Relaxed point defects in AcTaO4 (Cmc21)

Each is one defect in a periodic cell, named by the atoms that it adds and removes. Nearby atoms may have rearranged, and its site needn't be the most stable one. Unless it was free, the lattice is the bulk crystal's, which may come from another functional.

One O vacancy (Ac8O31Ta8, charge +2), relaxed in r2SCAN:
47
Lattice="-6.0067 -7.343 0 -2.0022 7.343 5.8075 -2.0022 7.343 -5.8075" pbc="T T T"
O -6.014 1.25 -4.664
O -4.119 4.492 -4.316
O -4.065 6.936 -3.557
O -5.998 -0.855 -3.236
Ac -6.062 5.43 -2.768
O -8.011 1.14 -2.651
Ta -6.012 1.154 -2.688
O -3.988 1.252 -2.689
Ac -2.145 5.022 -2.72
Ta -4.015 8.686 -2.649
O -6.096 2.903 -1.887
O -3.84 10.314 -1.493
O -2.1 2.935 -1.411
O -7.968 6.89 -1.307
O -5.974 -2.595 -1.185
O -4.184 5.018 -1.164
O -5.963 0.454 -0.801
O -2.064 0.471 -0.69
O -3.914 7.878 -0.674
Ac -4.086 2.522 -0.005
Ac -6.089 -4.896 0.104
Ac -7.969 2.142 0.055
Ac -5.869 9.772 0.131
Ta -6.024 -1.294 0.211
O -1.986 6.094 0.227
Ta -2.047 -1.217 0.3
Ta -4.077 6.21 0.342
O -4.014 -1.162 0.386
O -4.008 13.639 0.549
Ta -8.051 6.411 0.559
O -5.967 6.537 0.588
O -7.811 4.572 0.663
O -5.935 -2.811 1.535
O -4.03 4.563 1.481
O -2.114 2.479 1.656
O -3.842 9.881 1.742
O -6.033 2.495 1.765
O -6.101 -0.258 1.939
O -3.741 7.024 2.201
Ac -2.038 5.064 2.928
Ac -6.016 4.805 3.006
Ta -6.033 1.231 3.213
Ta -4.005 8.668 3.22
O -3.99 1.14 3.391
O -7.98 1.286 3.49
O -5.928 2.68 4.525
O -3.968 4.967 4.598

One O vacancy (Ac8O31Ta8), loosely relaxed in r2SCAN:
47
Lattice="-6.0067 -7.343 0 -2.0022 7.343 5.8075 -2.0022 7.343 -5.8075" pbc="T T T"
O -4.041 4.469 -4.387
O -6.035 2.388 -4.161
O -6.132 -0.412 -3.608
O -3.88 6.935 -3.614
Ac -6.024 4.956 -2.889
Ac -2.005 4.995 -2.893
Ta -5.988 1.265 -2.66
Ta -4.029 8.614 -2.661
O -4.008 1.106 -2.412
O -6.009 2.894 -1.502
O -2.017 2.899 -1.511
O -3.998 10.235 -1.497
O -5.989 -2.381 -1.273
O -7.993 4.966 -1.281
O -4.027 4.956 -1.255
O -6.099 0.451 -0.694
O -1.933 0.457 -0.687
O -8.08 7.795 -0.684
O -3.931 7.79 -0.692
Ac -6.003 -4.943 -0.004
Ac -8.001 2.331 0.004
Ac -4.01 2.421 -0.008
Ac -6.011 9.762 0
Ta -1.994 -1.25 0.242
Ta -6.001 -1.247 0.242
Ta -8.02 6.077 0.242
Ta -4.004 6.102 0.255
O -3.998 -1.127 0.394
O -2.002 6.117 0.414
O -6.013 6.199 0.411
O -4.006 13.406 0.355
O -5.997 -2.881 1.399
O -7.987 4.457 1.41
O -4.007 4.451 1.417
O -5.968 2.377 1.647
O -1.975 2.396 1.647
O -4.04 9.726 1.636
O -5.999 -0.45 2.21
O -4.003 6.895 2.212
Ac -6.009 4.949 2.905
Ac -1.99 4.959 2.909
Ta -6.014 1.243 3.166
Ta -4.005 8.599 3.158
O -8.01 1.21 3.255
O -3.999 1.099 3.402
O -5.985 2.893 4.301
O -4.017 4.948 4.542

One O vacancy (Ac8O31Ta8, charge +1, atomic moments summing to 0.4 μB), loosely relaxed in r2SCAN:
47
Lattice="-6.0067 -7.343 0 -2.0022 7.343 5.8075 -2.0022 7.343 -5.8075" pbc="T T T"
O -4.063 4.475 -4.366
O -6.003 2.311 -4.214
O -5.984 -0.506 -3.56
O -4.014 6.919 -3.618
Ac -2.005 4.905 -2.904
Ac -5.997 5.062 -2.868
Ta -6.025 1.315 -2.62
Ta -3.986 8.623 -2.647
O -8.004 1.112 -2.513
O -4.037 1.228 -2.46
O -6.113 2.933 -1.521
O -2.002 2.888 -1.478
O -3.879 10.265 -1.488
O -6.011 -2.403 -1.254
O -3.994 4.953 -1.261
O -8.06 7.692 -0.793
O -1.982 0.442 -0.71
O -6.007 0.471 -0.657
O -4.04 7.811 -0.679
Ac -6.021 -4.923 0.015
Ac -4.007 2.41 0.02
Ac -5.982 9.789 -0.005
Ac -8.017 2.195 0.141
Ta -1.977 -1.25 0.249
Ta -5.969 -1.255 0.251
O -6.029 6.106 0.31
Ta -3.979 6.096 0.25
O -4 -1.189 0.379
Ta -7.984 6.182 0.382
O -2.005 6.205 0.417
O -3.998 13.456 0.377
O -8.016 4.413 1.288
O -5.998 -2.878 1.44
O -3.966 4.476 1.432
O -5.971 2.426 1.655
O -2.006 2.422 1.654
O -4.055 9.762 1.665
O -5.968 -0.449 2.205
O -4.086 6.913 2.188
Ac -5.999 4.886 2.91
Ac -1.991 4.971 2.927
Ta -5.999 1.255 3.149
O -8.022 1.204 3.182
Ta -4.031 8.601 3.169
O -3.99 1.223 3.314
O -6.019 2.852 4.343
O -3.996 4.924 4.552
